Relaxed structures from a DFT study of these cases:
- an O vacancy near the interface of amorphous Al2O3 on amorphous SiO2
- an O vacancy with added 2 H near the interface of amorphous Al2O3 on amorphous SiO2

They can include metastable forms and reference structures, such as a clean host or a free molecule. Learned potentials proposed many of the starting structures, and made any amorphous part.

A periodic cell (Al52H2O147Si35), relaxed in r2SCAN:
236
Lattice="11 0 0 0 11 0 0 0 24.3453" pbc="T T T"
Al 1.886 9.199 0.006
Al 5.412 1.052 0.059
Al 2.487 2.851 0.062
O 3.827 9.012 0.228
O 0.919 2.053 0.273
O 3.034 6.148 0.321
Si 7.021 7.485 0.266
O 4.134 2.2 0.412
Si 8.782 5.226 0.379
Al 5.896 4.865 0.606
O 2.238 10.804 0.819
Al 10.481 2.913 0.852
Al 0.522 0.504 1.14
O 7.564 4.416 1.136
O 5.986 6.588 1.198
Al 9.843 7.814 1.171
O 8.066 8.347 1.219
O 9.745 1.414 1.411
O 9.486 6.092 1.593
O 1.743 8.258 1.553
Al 3.726 10.227 1.593
O 5.165 0.252 1.686
O 2.605 3.535 1.717
Al 2.354 6.59 1.837
Al 4.166 2.896 2.119
O 5.378 4.122 2.1
O 10.878 3.609 2.42
O 10.473 8.567 2.583
Al 8.564 1.22 2.691
O 1.182 5.626 2.746
Al 7.447 9.082 2.842
O 7.503 10.822 2.757
Al 10.31 5.232 2.909
Al 5.396 6.839 2.929
Al 1.206 9.345 2.925
O 0.502 10.997 2.853
O 7.107 2.276 2.996
Al 7.099 4.125 2.968
O 5.834 8.498 2.993
Al 1.552 3.77 3.09
Al 5.952 0.872 3.224
O 3.632 6.61 3.169
O 3.074 9.926 3.184
O 4.414 1.978 3.609
O 8.721 4.431 3.663
O 1.627 2.114 3.912
O 6.339 5.644 3.918
O 8.404 8.33 4.098
O 9.382 1.219 4.224
Al 0.199 1.138 4.332
O 10.199 6.248 4.309
Al 10.226 7.985 4.304
O 2.76 4.157 4.372
O 0.995 8.552 4.492
Al 3.07 5.825 4.711
Al 3.896 10.331 4.671
O 5.598 10.872 4.695
Al 3.126 2.375 4.943
Al 9.137 5.121 5.296
O 2.978 0.545 5.581
O 3.647 8.81 5.566
O 10.819 2.582 5.657
Al 6.217 5.917 5.737
O 0.223 10.835 5.651
Al 9.07 1.97 5.812
O 4.409 5.753 5.808
Al 7.937 8.145 5.805
Al 1.955 8.332 5.908
O 1.99 6.585 6.014
O 8.054 6.316 6.06
O 8.531 3.636 6.194
O 6.167 7.703 6.175
O 9.908 8.217 6.193
O 8.072 9.912 6.173
Al 6.652 10.963 6.18
O 7.127 1.633 6.293
Al 1.647 0.106 6.641
O 3.539 2.941 6.643
O 10.437 5.296 6.591
Al 9.806 10.147 6.711
O 6.051 4.484 6.911
Al 4.801 8.554 6.858
Al 10.961 3.675 6.99
O 9.439 0.884 7.18
Al 7.159 3.171 7.183
Al 4.286 4.534 7.215
O 1.825 9.447 7.317
O 5.682 10.041 7.281
Al 9.844 6.736 7.496
O 1.528 4.118 7.631
Al 1.781 5.849 7.651
O 1.365 1.337 7.841
Al 2.528 2.756 8.303
O 3.444 5.834 8.271
O 10.205 2.985 8.444
O 0.467 6.856 8.388
O 10.525 10.114 8.399
Al 10.611 1.162 8.493
O 8.842 8.065 8.483
O 4.05 8.686 8.475
O 8.864 5.66 8.688
O 7.444 3.479 8.919
H 5.958 1.818 8.968
O 4.137 3.619 8.973
Al 2.491 9.347 8.992
Al 5.678 9.55 9.031
Al 9.076 4.007 9.327
Al 7.764 6.929 9.271
O 6.253 7.849 9.513
H 7.093 10.363 9.463
Al 9.782 9.065 9.578
Al 5.82 3.493 9.734
O 4.819 10.917 9.728
O 1.901 2.62 10.009
Al 3.698 5.235 10.063
O 2.292 10.72 10.085
O 1.723 5.327 10.221
Al 0.738 6.764 10.152
O 1.927 8.111 10.212
Al 6.376 0.839 10.339
O 10.735 0.94 10.285
O 5.611 5.215 10.266
O 8.092 1.27 10.669
O 10.264 7.552 10.827
Al 1.515 1.141 10.901
O 9.802 4.114 10.904
O 9.204 9.912 10.922
O 7.824 6.691 11.011
O 3.998 6.788 11.059
Al 5.855 6.871 11.087
Si 9.38 0.481 11.171
O 5.848 2.552 11.234
Al 3.93 10.719 11.211
Al 1.534 3.85 11.331
Si 2.912 7.877 11.572
O 3.338 4.106 11.714
O 5.702 0.037 11.889
Si 9.058 7.174 11.972
O 3.622 9.207 11.975
O 3.011 0.914 12.134
O 0.858 2.252 12.254
O 7.626 4.113 12.372
Si 9.226 4.362 12.395
O 1.858 7.249 12.607
O 6.033 7.753 12.602
O 9.795 0.775 12.71
Si 6.446 3.078 12.673
O 0.911 4.808 12.677
O 9.496 5.897 12.829
O 8.571 8.277 13.024
Si 10.642 2.011 13.338
Si 3.722 4.055 13.309
Si 6.079 0.311 13.439
O 5.327 3.965 13.447
O 6.869 1.743 13.51
O 9.766 3.338 13.495
Si 1.61 5.927 13.558
Si 7.048 8.422 13.647
Si 3.231 1.126 13.752
O 3.116 2.716 14.024
O 3.073 5.354 14.045
O 6.864 10.021 13.973
O 4.665 0.537 14.2
O 2.146 0.247 14.546
O 0.678 6.454 14.745
O 0.035 1.651 14.852
O 6.959 7.677 15.084
Si 1.007 0.633 15.626
O 0.229 10.331 16.123
Si 0.01 6.504 16.198
O 9.836 5.397 16.382
O 10.381 7.962 16.519
Si 6.862 7.816 16.689
O 1.698 1.338 16.879
O 7.181 9.398 17.03
O 5.406 7.339 17.214
O 1.183 6.235 17.254
Si 10.715 9.342 17.288
O 7.795 6.69 17.384
O 8.163 1.175 17.551
Si 8.824 5.485 17.657
O 1.748 3.724 17.842
O 8.146 3.992 17.86
Si 7.951 10.546 17.917
O 3.243 8.395 17.952
O 9.443 9.965 18.048
Si 1.894 2.175 18.22
Si 1.899 5.261 18.301
O 3.449 5.73 18.276
Si 4.247 7.159 18.3
Si 8.088 2.506 18.549
O 0.782 9.133 18.469
O 3.37 1.908 18.836
O 9.7 6.026 18.918
Si 2.258 9.026 19.066
O 7.101 10.597 19.293
O 0.846 1.619 19.351
O 6.723 2.226 19.406
O 2.78 10.464 19.537
O 9.27 2.522 19.679
O 1.117 5.363 19.727
O 4.743 7.272 19.855
Si 3.439 0.834 20.052
Si 6.489 0.805 20.176
Si 10.639 5.825 20.223
O 2.315 8.01 20.324
O 4.939 0.597 20.479
Si 0.93 1.437 20.976
Si 9.618 3.187 21.13
O 9.8 4.762 21.088
Si 3.671 7.511 21.07
O 10.813 7.047 21.238
O 2.532 1.406 21.296
O 0.326 0.097 21.643
O 7.199 0.706 21.601
O 0.052 2.615 21.629
O 3.393 6.226 21.979
O 4.266 8.722 21.954
O 8.426 2.904 22.181
O 9.837 9.142 22.289
Si 10.925 7.936 22.564
Si 7.901 1.504 22.795
Si 10.338 10.567 22.816
O 1.426 8.48 22.856
O 9.194 0.62 23.179
O 2.519 4.034 23.184
Si 3.465 5.329 23.332
Si 4.868 9.266 23.317
O 5.076 10.832 23.27
O 5.021 4.857 23.517
O 6.253 8.457 23.631
O 7.894 6.314 23.859
O 10.444 7.321 23.983
O 6.951 1.75 24.066
O 9.817 4.156 24.191
O 0.053 10.255 24.281

A periodic cell (Al52H2O147Si35), relaxed in r2SCAN:
236
Lattice="11 0 0 0 11 0 0 0 24.3453" pbc="T T T"
Al 2.408 8.424 0.027
Al 5.379 1.008 0.134
Al 2.531 2.925 0.139
O 2.903 6.354 0.18
Si 7.156 7.419 0.242
O 4.215 8.709 0.345
O 1.079 1.968 0.369
Si 8.93 5.156 0.403
O 4.096 2.162 0.513
Al 6.033 4.813 0.583
O 2.409 10.305 0.589
Al 0.907 0.231 0.756
Al 10.548 2.815 0.85
O 7.686 4.354 1.141
O 9.474 1.545 1.191
O 6.097 6.544 1.171
Al 9.878 7.769 1.215
O 8.12 8.313 1.241
O 9.582 6.043 1.636
Al 3.869 10.018 1.599
O 5.173 0.2 1.741
O 1.894 8.01 1.681
O 2.676 3.727 1.762
Al 2.417 6.328 1.916
O 5.472 4.106 2.077
Al 4.201 2.953 2.184
O 10.956 3.552 2.404
O 0.647 10.885 2.506
Al 8.545 1.272 2.583
O 10.545 8.545 2.58
Al 7.443 9.099 2.827
O 7.529 10.842 2.789
O 1.225 5.552 2.946
Al 5.47 6.787 2.906
O 5.829 8.477 2.935
Al 1.286 9.21 2.856
Al 7.168 4.112 2.999
Al 10.351 5.156 2.985
O 7.122 2.278 3.105
Al 1.56 3.701 3.192
O 3.724 6.448 3.161
O 3.092 9.898 3.166
Al 5.964 0.871 3.267
O 4.452 2 3.642
O 8.797 4.384 3.695
Al 0.364 0.902 3.927
O 1.709 2.013 3.882
O 6.403 5.621 3.919
O 9.633 1.358 3.986
O 8.418 8.386 4.082
O 10.193 6.279 4.313
Al 10.232 8.006 4.312
O 2.804 4.09 4.437
O 1.008 8.572 4.491
Al 3.885 10.323 4.668
O 5.58 10.839 4.69
Al 3.064 5.782 4.755
Al 3.194 2.365 5.008
Al 9.167 5.2 5.347
Al 9.44 2.371 5.435
O 10.936 3.267 5.447
O 0.303 10.917 5.458
O 3.033 0.561 5.613
O 3.58 8.83 5.583
Al 6.252 5.943 5.747
O 4.429 5.762 5.816
Al 7.941 8.213 5.803
O 8.039 6.386 6.028
Al 1.894 8.356 5.951
O 8.437 3.667 6.09
O 2.013 6.612 6.079
O 6.148 7.747 6.11
O 8.02 10.041 6.11
Al 6.546 0.035 6.231
O 9.899 8.358 6.158
Al 9.749 10.429 6.415
Al 1.639 0.175 6.606
O 6.661 1.677 6.583
O 3.557 2.983 6.713
O 10.375 5.483 6.695
O 9.535 1.231 6.763
Al 4.761 8.521 6.825
Al 0.017 3.919 7.046
O 6.103 4.582 6.983
Al 7.16 3.19 7.188
Al 4.349 4.587 7.272
O 5.647 9.985 7.281
O 1.742 9.527 7.351
Al 9.898 6.895 7.611
O 1.308 1.458 7.742
O 1.579 4.254 7.71
Al 1.88 5.971 7.783
O 10.173 10.45 8.162
Al 10.535 1.31 8.342
Al 2.546 2.84 8.304
O 3.561 5.936 8.314
O 10.195 3.115 8.428
O 8.778 8.083 8.444
O 0.541 6.987 8.452
O 4.035 8.677 8.474
O 8.925 5.722 8.799
O 7.439 3.486 8.947
H 7.396 10.172 8.947
O 4.169 3.71 9.035
Al 2.489 9.36 9.009
Al 5.708 9.425 8.984
Al 8.943 9.671 9.119
H 5.825 1.899 9.252
Al 9.045 4.063 9.394
Al 7.851 6.95 9.428
O 6.315 7.859 9.623
Al 5.845 3.554 9.837
O 5.18 10.78 9.883
O 1.931 2.681 9.996
O 2.49 10.826 9.999
Al 3.756 5.324 10.11
O 10.782 0.978 10.178
O 1.796 5.42 10.227
Al 0.747 6.866 10.241
O 1.969 8.197 10.309
O 5.651 5.259 10.383
Al 6.362 1.043 10.581
O 8.121 1.123 10.566
O 9.336 9.859 10.776
Al 1.558 1.183 10.852
O 9.588 4.089 11.031
Si 9.475 0.426 11.094
O 4.053 6.852 11.133
O 10.359 7.311 11.13
O 7.846 6.707 11.162
Al 5.917 6.896 11.233
Al 4.021 10.736 11.235
Al 1.572 3.913 11.333
O 5.97 2.684 11.414
Si 2.959 7.932 11.657
O 3.337 4.126 11.803
O 3.676 9.266 12.041
O 5.686 0.204 12.059
O 3.035 0.918 12.136
Si 9.119 7.143 12.141
O 0.865 2.272 12.217
O 9.831 0.747 12.629
Si 9.162 4.378 12.565
O 0.866 4.885 12.626
O 7.562 4.217 12.739
O 1.953 7.297 12.725
O 6.061 7.793 12.746
Si 6.411 3.155 12.931
O 9.402 5.878 13.093
O 8.609 8.338 13.102
Si 10.658 1.979 13.304
Si 3.624 4.032 13.419
Si 6.054 0.375 13.624
O 9.786 3.287 13.551
Si 1.553 5.957 13.584
O 6.844 1.801 13.734
O 5.215 3.955 13.657
Si 3.187 1.087 13.775
Si 7.106 8.478 13.758
O 3 2.667 14.066
O 6.868 10.078 14.079
O 2.944 5.302 14.162
O 4.612 0.56 14.334
O 2.103 0.149 14.503
O 0.578 6.477 14.74
O 0.003 1.535 14.807
O 7.071 7.783 15.222
Si 0.997 0.568 15.608
Si 10.925 6.533 16.197
O 0.264 10.292 16.219
O 9.769 5.42 16.442
O 10.251 7.977 16.5
O 1.715 1.363 16.791
Si 6.862 7.871 16.815
O 1.127 6.305 17.241
O 5.372 7.353 17.186
Si 10.653 9.301 17.331
O 7.099 9.44 17.288
O 7.753 6.729 17.54
O 8.147 1.198 17.619
O 1.719 3.782 17.656
Si 8.807 5.531 17.752
O 3.19 8.378 17.929
O 8.161 4.029 17.968
Si 1.833 2.252 18.106
O 9.434 9.991 18.114
Si 7.952 10.601 18.09
Si 1.857 5.28 18.228
O 3.411 5.741 18.249
Si 4.214 7.161 18.264
O 0.675 8.917 18.509
Si 7.991 2.534 18.601
O 3.277 1.987 18.798
O 9.722 6.089 18.979
Si 2.18 8.996 19.022
O 0.723 1.784 19.216
O 6.504 2.296 19.238
O 2.55 10.526 19.289
O 7.251 10.769 19.555
O 1.107 5.277 19.677
O 4.746 7.292 19.811
Si 3.3 0.803 19.905
O 9.038 2.45 19.86
O 4.801 0.415 20.219
Si 6.309 0.957 20.154
Si 10.666 5.772 20.259
O 2.362 8.105 20.361
Si 0.791 1.436 20.816
Si 3.709 7.523 21.045
O 9.739 4.731 21.069
O 2.384 1.29 21.177
Si 9.564 3.165 21.232
O 0.002 0.115 21.285
O 10.989 6.875 21.361
O 0.043 2.616 21.62
O 6.619 1.333 21.666
O 3.427 6.194 21.905
O 4.341 8.633 22.036
O 9.918 9.002 22.142
O 8.518 2.9 22.433
Si 10.129 10.543 22.542
Si 0.023 7.897 22.598
O 8.713 0.291 22.722
Si 7.715 1.548 22.817
O 1.534 8.383 22.909
O 2.519 4.076 23.238
Si 3.462 5.37 23.293
Si 5.083 9.154 23.339
O 5.151 10.727 23.373
O 6.498 8.372 23.503
O 4.989 4.907 23.604
O 8.03 6.232 23.872
O 10.515 7.362 24.039
O 10.857 10.537 23.967
O 6.896 1.756 24.19
O 10.04 4.174 24.214

A periodic cell (Al52H2O147Si35, charge +2), relaxed in r2SCAN:
236
Lattice="11 0 0 0 11 0 0 0 24.3453" pbc="T T T"
Al 2.413 8.355 0.022
Al 5.377 0.992 0.1
Al 2.527 2.899 0.127
O 2.906 6.331 0.184
Si 7.152 7.405 0.231
O 4.215 8.684 0.349
O 1.082 1.94 0.385
Si 8.943 5.148 0.404
O 4.1 2.15 0.501
Al 6.052 4.806 0.567
O 2.382 10.266 0.586
Al 0.888 0.196 0.736
Al 10.553 2.799 0.841
O 9.488 1.524 1.194
O 7.701 4.336 1.151
O 6.101 6.535 1.181
Al 9.883 7.755 1.197
O 8.118 8.297 1.238
Al 3.842 10.007 1.563
O 5.153 0.18 1.724
O 9.574 6.035 1.655
O 1.899 7.965 1.692
O 2.684 3.715 1.769
Al 2.427 6.286 1.918
Al 4.217 2.943 2.148
O 5.489 4.098 2.074
O 10.955 3.538 2.41
O 0.638 10.839 2.498
Al 8.53 1.241 2.554
O 10.549 8.502 2.586
Al 7.444 9.066 2.808
Al 1.286 9.171 2.844
O 7.508 10.815 2.788
Al 5.469 6.756 2.905
Al 7.175 4.092 2.98
Al 10.363 5.147 2.983
O 1.241 5.53 2.986
O 5.84 8.441 3.01
O 7.119 2.251 3.129
Al 5.952 0.847 3.212
Al 1.558 3.675 3.18
O 3.726 6.403 3.185
O 3.099 9.857 3.156
O 4.446 1.992 3.623
O 8.804 4.355 3.703
Al 0.343 0.864 3.888
O 1.689 1.974 3.869
O 6.403 5.598 3.943
O 9.614 1.314 3.971
O 8.421 8.375 4.083
O 10.2 6.249 4.345
Al 10.229 7.98 4.303
O 2.754 4.044 4.497
O 1.001 8.568 4.514
Al 3.88 10.272 4.648
O 5.565 10.875 4.7
Al 3.039 5.743 4.763
Al 3.168 2.316 4.95
Al 9.143 5.163 5.326
Al 9.441 2.332 5.398
O 10.923 3.208 5.466
O 0.256 10.924 5.468
O 3.026 0.519 5.597
O 3.593 8.808 5.621
Al 6.236 5.94 5.748
O 4.418 5.698 5.833
Al 7.928 8.187 5.783
O 8.345 3.572 6.031
O 8.033 6.362 6.032
Al 1.898 8.322 5.96
O 2.017 6.587 6.138
O 7.988 10.041 6.094
O 6.144 7.733 6.189
O 9.852 8.345 6.173
Al 6.523 10.982 6.192
Al 9.725 10.4 6.396
Al 1.62 0.146 6.576
O 3.68 2.863 6.706
O 10.304 5.399 6.728
O 9.382 1.204 6.763
O 6.301 1.708 6.758
H 5.327 1.927 6.765
Al 4.757 8.527 6.884
Al 0.046 3.877 7.039
O 6.122 4.611 7.058
Al 7.169 3.243 7.23
Al 4.354 4.574 7.289
O 5.636 10.021 7.298
O 1.733 9.512 7.354
O 1.642 4.206 7.65
Al 9.818 6.845 7.588
O 1.289 1.446 7.705
Al 1.863 5.94 7.851
O 10.168 10.444 8.142
Al 10.521 1.283 8.321
Al 2.567 2.778 8.274
O 10.16 3.08 8.396
O 3.569 5.884 8.366
O 0.457 6.932 8.451
O 8.76 8.046 8.481
O 4.053 8.762 8.546
O 8.721 5.644 8.773
O 7.374 3.286 9.01
O 4.294 3.601 8.991
Al 2.468 9.399 9.011
Al 5.716 9.545 9.014
H 7.445 10.227 8.975
Al 8.983 9.633 9.128
Al 9.03 4.021 9.389
Al 7.774 6.955 9.455
O 6.298 7.984 9.691
O 5.298 0.072 9.806
Al 5.847 3.724 9.875
O 2.557 10.902 9.943
O 1.94 2.719 9.955
O 10.849 0.954 10.16
Al 3.708 5.378 10.174
O 1.76 5.457 10.169
Al 0.683 6.89 10.237
O 1.906 8.234 10.282
O 5.635 5.358 10.4
O 8.241 1.143 10.671
Al 6.548 0.899 10.799
Al 1.605 1.232 10.842
O 9.386 9.838 10.776
O 9.777 4.129 10.945
Si 9.604 0.382 11.13
O 10.304 7.286 11.15
O 5.9 2.543 11.224
O 7.787 6.738 11.188
O 4.016 6.902 11.152
Al 4.055 10.832 11.162
Al 1.516 3.952 11.293
Al 5.881 7.018 11.291
Si 2.914 7.997 11.631
O 3.328 4.185 11.705
O 3.688 9.329 11.891
O 5.744 0.021 12.094
O 3.101 0.991 12.098
O 0.9 2.32 12.195
Si 9.073 7.126 12.173
O 7.601 4.064 12.33
Si 9.204 4.338 12.454
O 0.881 4.943 12.603
O 10.007 0.663 12.654
O 1.922 7.381 12.718
Si 6.422 3.104 12.755
O 6.036 7.865 12.814
O 9.312 5.812 13.076
O 8.6 8.323 13.141
Si 10.722 1.979 13.315
Si 3.659 4.095 13.326
O 5.275 3.99 13.437
O 9.736 3.223 13.455
O 6.851 1.774 13.573
Si 1.57 6.012 13.574
Si 6.068 0.329 13.665
Si 3.21 1.149 13.752
Si 7.116 8.479 13.844
O 3.064 2.741 14.002
O 3.013 5.379 14.059
O 6.91 10.089 14.186
O 4.629 0.609 14.319
O 2.103 0.219 14.438
O 0.594 6.462 14.743
O 0.072 1.64 14.834
O 7.092 7.757 15.275
Si 1.028 0.595 15.61
Si 10.935 6.525 16.212
O 0.255 10.317 16.156
O 9.762 5.426 16.429
O 10.283 7.984 16.472
O 1.796 1.322 16.796
Si 6.873 7.849 16.879
O 1.134 6.268 17.246
O 5.386 7.304 17.2
Si 10.669 9.32 17.295
O 7.091 9.422 17.334
O 8.135 1.187 17.62
O 7.779 6.719 17.59
O 1.713 3.739 17.651
Si 8.823 5.506 17.765
O 3.194 8.324 17.91
O 8.174 4.006 17.962
Si 1.859 2.217 18.126
O 9.447 9.997 18.078
Si 7.959 10.594 18.112
Si 1.866 5.235 18.231
O 3.422 5.689 18.235
Si 4.215 7.112 18.266
O 0.702 8.949 18.46
Si 7.993 2.519 18.611
O 3.295 1.981 18.837
O 9.76 6.039 18.98
Si 2.201 8.979 18.997
O 0.737 1.718 19.209
O 6.51 2.287 19.256
O 2.61 10.499 19.256
O 7.288 10.773 19.589
O 1.134 5.23 19.686
O 4.734 7.254 19.815
Si 3.325 0.771 19.919
O 9.044 2.427 19.869
O 4.825 0.391 20.243
Si 6.324 0.952 20.178
Si 10.692 5.723 20.267
O 2.35 8.092 20.346
Si 0.796 1.375 20.812
Si 3.689 7.498 21.035
O 9.763 4.693 21.089
O 2.384 1.218 21.188
Si 9.586 3.127 21.24
O 10.987 0.066 21.287
O 0.011 6.838 21.357
O 0.065 2.568 21.615
O 6.613 1.347 21.694
O 3.405 6.173 21.905
O 4.32 8.601 22.039
O 9.902 8.948 22.152
O 8.563 2.855 22.465
Si 10.107 10.492 22.536
Si 0.02 7.853 22.592
O 8.689 0.234 22.724
Si 7.729 1.519 22.83
O 1.523 8.35 22.919
O 2.509 4.059 23.243
Si 3.459 5.347 23.283
Si 5.071 9.13 23.327
O 5.125 10.703 23.366
O 6.492 8.359 23.5
O 4.984 4.889 23.61
O 8.017 6.205 23.878
O 10.511 7.301 24.035
O 10.821 10.492 23.976
O 6.915 1.717 24.219
O 10.061 4.172 24.228

A periodic cell (Al52H2O147Si35, charge +2), relaxed in r2SCAN:
236
Lattice="11 0 0 0 11 0 0 0 24.3453" pbc="T T T"
Al 2.387 8.39 0.021
Al 5.394 0.981 0.113
Al 2.522 2.876 0.121
O 2.895 6.33 0.171
Si 7.141 7.374 0.236
O 4.189 8.706 0.35
O 1.064 1.935 0.397
Si 8.928 5.12 0.412
O 4.093 2.116 0.497
Al 6.032 4.769 0.575
O 2.346 10.281 0.616
Al 0.841 0.205 0.796
Al 10.541 2.778 0.885
O 7.686 4.315 1.158
O 6.091 6.502 1.182
Al 9.873 7.738 1.183
O 8.109 8.271 1.236
O 9.504 1.491 1.28
O 9.577 6.016 1.647
Al 3.822 10.024 1.574
O 5.162 0.168 1.734
O 1.884 7.97 1.684
O 2.686 3.676 1.761
Al 2.419 6.295 1.9
O 5.474 4.061 2.081
Al 4.211 2.893 2.16
O 10.948 3.518 2.448
Al 8.538 1.21 2.641
O 10.537 8.474 2.578
O 0.603 10.844 2.558
Al 7.454 9.032 2.822
Al 1.267 9.176 2.842
O 7.514 10.778 2.818
Al 5.473 6.726 2.905
Al 7.167 4.049 2.983
Al 10.356 5.132 2.982
O 1.247 5.516 2.964
O 5.856 8.401 3.02
O 7.107 2.22 3.128
Al 1.573 3.647 3.166
O 3.727 6.394 3.159
O 3.084 9.857 3.164
Al 5.953 0.812 3.25
O 4.436 1.952 3.643
O 8.783 4.352 3.702
O 1.686 1.956 3.885
Al 0.316 0.861 3.981
O 6.401 5.563 3.95
O 9.565 1.255 4.092
O 8.432 8.297 4.082
Al 10.238 7.926 4.294
O 10.217 6.192 4.375
O 2.764 4.031 4.474
O 0.99 8.537 4.492
Al 3.035 5.729 4.718
Al 3.877 10.276 4.652
O 5.572 10.792 4.701
Al 3.167 2.306 4.987
Al 9.14 5.073 5.332
O 0.248 10.843 5.525
O 3.026 0.511 5.619
Al 9.421 2.109 5.631
O 10.957 2.911 5.635
O 3.604 8.779 5.593
Al 6.229 5.88 5.741
O 4.397 5.71 5.818
Al 7.925 8.142 5.772
Al 1.909 8.309 5.918
O 8.426 3.503 6.114
O 8.073 6.312 6.087
O 1.977 6.564 6.067
O 8.028 9.931 6.133
O 6.158 7.658 6.186
O 9.878 8.245 6.206
Al 6.565 10.935 6.194
Al 1.62 0.133 6.585
Al 9.773 10.176 6.59
O 6.633 1.544 6.698
O 3.542 2.929 6.742
O 10.328 5.297 6.728
Al 4.768 8.472 6.84
O 9.48 0.961 6.993
O 6.085 4.535 7.002
Al -0.001 3.758 7.111
Al 7.088 3.105 7.16
Al 4.31 4.551 7.249
O 1.759 9.476 7.317
O 5.684 9.926 7.313
Al 9.711 6.74 7.524
Al 1.783 5.916 7.735
O 1.324 1.358 7.81
O 1.548 4.186 7.755
Al 2.524 2.768 8.289
O 3.481 5.904 8.306
O 10.411 10.173 8.34
Al 10.575 1.151 8.43
O 0.395 6.895 8.443
H 7.63 0.119 8.477
O 10.142 2.967 8.473
O 8.765 8.032 8.527
O 3.985 8.733 8.509
O 8.645 5.61 8.738
H 7.774 10.532 8.912
O 7.315 3.262 8.975
O 4.26 3.702 9.044
Al 2.426 9.409 8.976
Al 5.52 9.531 9.001
Al 8.963 3.962 9.335
Al 7.658 6.936 9.363
Al 9.768 9.049 9.537
O 6.264 8.076 9.668
O 5.312 0.06 9.829
Al 5.857 3.798 9.838
O 1.959 2.682 10.002
O 2.548 10.869 9.984
Al 3.694 5.371 10.09
O 1.757 5.428 10.222
Al 0.711 6.831 10.2
O 1.877 8.228 10.241
O 10.825 0.888 10.257
O 5.712 5.469 10.295
O 8.187 1.3 10.744
Al 6.499 1.009 10.812
O 9.132 9.943 10.841
Al 1.594 1.209 10.893
O 9.714 4.161 10.888
O 10.247 7.63 10.863
O 7.789 6.847 11.114
O 4.001 6.892 11.116
Si 9.492 0.463 11.183
O 5.913 2.675 11.249
Al 4.042 10.832 11.199
Al 1.569 3.922 11.321
Al 5.861 7.091 11.255
Si 2.893 7.984 11.588
O 3.371 4.202 11.712
O 3.689 9.299 11.879
Si 9.058 7.286 12.046
O 5.694 0.133 12.113
O 3.076 0.98 12.137
O 0.886 2.317 12.223
O 7.611 4.234 12.44
Si 9.23 4.437 12.403
O 0.902 4.911 12.618
O 1.842 7.367 12.628
O 9.909 0.75 12.706
Si 6.444 3.216 12.783
O 9.503 5.97 12.838
O 6.046 7.928 12.777
O 8.605 8.401 13.103
Si 10.685 2.049 13.338
Si 3.679 4.151 13.334
O 9.764 3.352 13.442
O 5.288 4.077 13.482
O 6.848 1.864 13.585
Si 1.558 6.02 13.563
Si 6.059 0.422 13.68
Si 3.201 1.199 13.786
Si 7.113 8.552 13.816
O 3.073 2.797 14.002
O 3.022 5.446 14.045
O 6.909 10.162 14.152
O 4.625 0.671 14.359
O 2.083 0.287 14.475
O 0.59 6.498 14.723
O 0.035 1.704 14.856
O 7.091 7.816 15.238
Si 0.989 0.653 15.632
O 0.222 10.359 16.148
Si 10.938 6.556 16.2
O 9.768 5.451 16.401
O 10.286 8.015 16.458
O 1.746 1.363 16.831
Si 6.879 7.887 16.85
O 1.143 6.299 17.221
O 5.394 7.352 17.187
Si 10.671 9.346 17.293
O 7.11 9.457 17.302
O 7.784 6.742 17.538
O 8.153 1.211 17.611
O 1.721 3.778 17.665
Si 8.824 5.527 17.737
O 8.174 4.029 17.936
O 3.223 8.391 17.924
O 9.454 10.011 18.093
Si 7.97 10.62 18.104
Si 1.846 2.259 18.157
Si 1.875 5.282 18.225
O 3.428 5.742 18.216
Si 4.229 7.162 18.266
O 0.719 8.967 18.439
Si 7.998 2.545 18.601
O 3.29 2.003 18.841
O 9.756 6.065 18.951
Si 2.206 9.01 19.013
O 6.513 2.305 19.237
O 0.734 1.772 19.252
O 2.572 10.533 19.312
O 7.282 10.79 19.57
O 1.138 5.291 19.675
O 4.745 7.274 19.817
Si 3.319 0.806 19.939
O 9.046 2.468 19.858
O 4.822 0.409 20.225
Si 6.321 0.97 20.162
Si 10.687 5.77 20.247
O 2.354 8.091 20.338
Si 0.803 1.416 20.856
Si 3.691 7.5 21.039
O 9.775 4.731 21.071
O 2.399 1.284 21.213
Si 9.572 3.169 21.238
O 0.036 0.087 21.34
O 10.982 6.903 21.32
O 0.035 2.593 21.647
O 6.612 1.355 21.676
O 3.408 6.167 21.898
O 4.307 8.608 22.045
O 9.88 8.991 22.164
O 8.511 2.928 22.434
Si 10.999 7.885 22.584
Si 10.115 10.527 22.569
O 8.722 0.321 22.721
Si 7.717 1.57 22.815
O 1.505 8.377 22.911
O 2.505 4.047 23.242
Si 3.451 5.34 23.282
Si 5.068 9.124 23.336
O 5.164 10.695 23.367
O 6.471 8.321 23.505
O 4.975 4.875 23.609
O 8.015 6.181 23.88
O 10.498 7.3 24.014
O 10.794 10.483 24.023
O 6.904 1.756 24.202
O 10.042 4.131 24.25
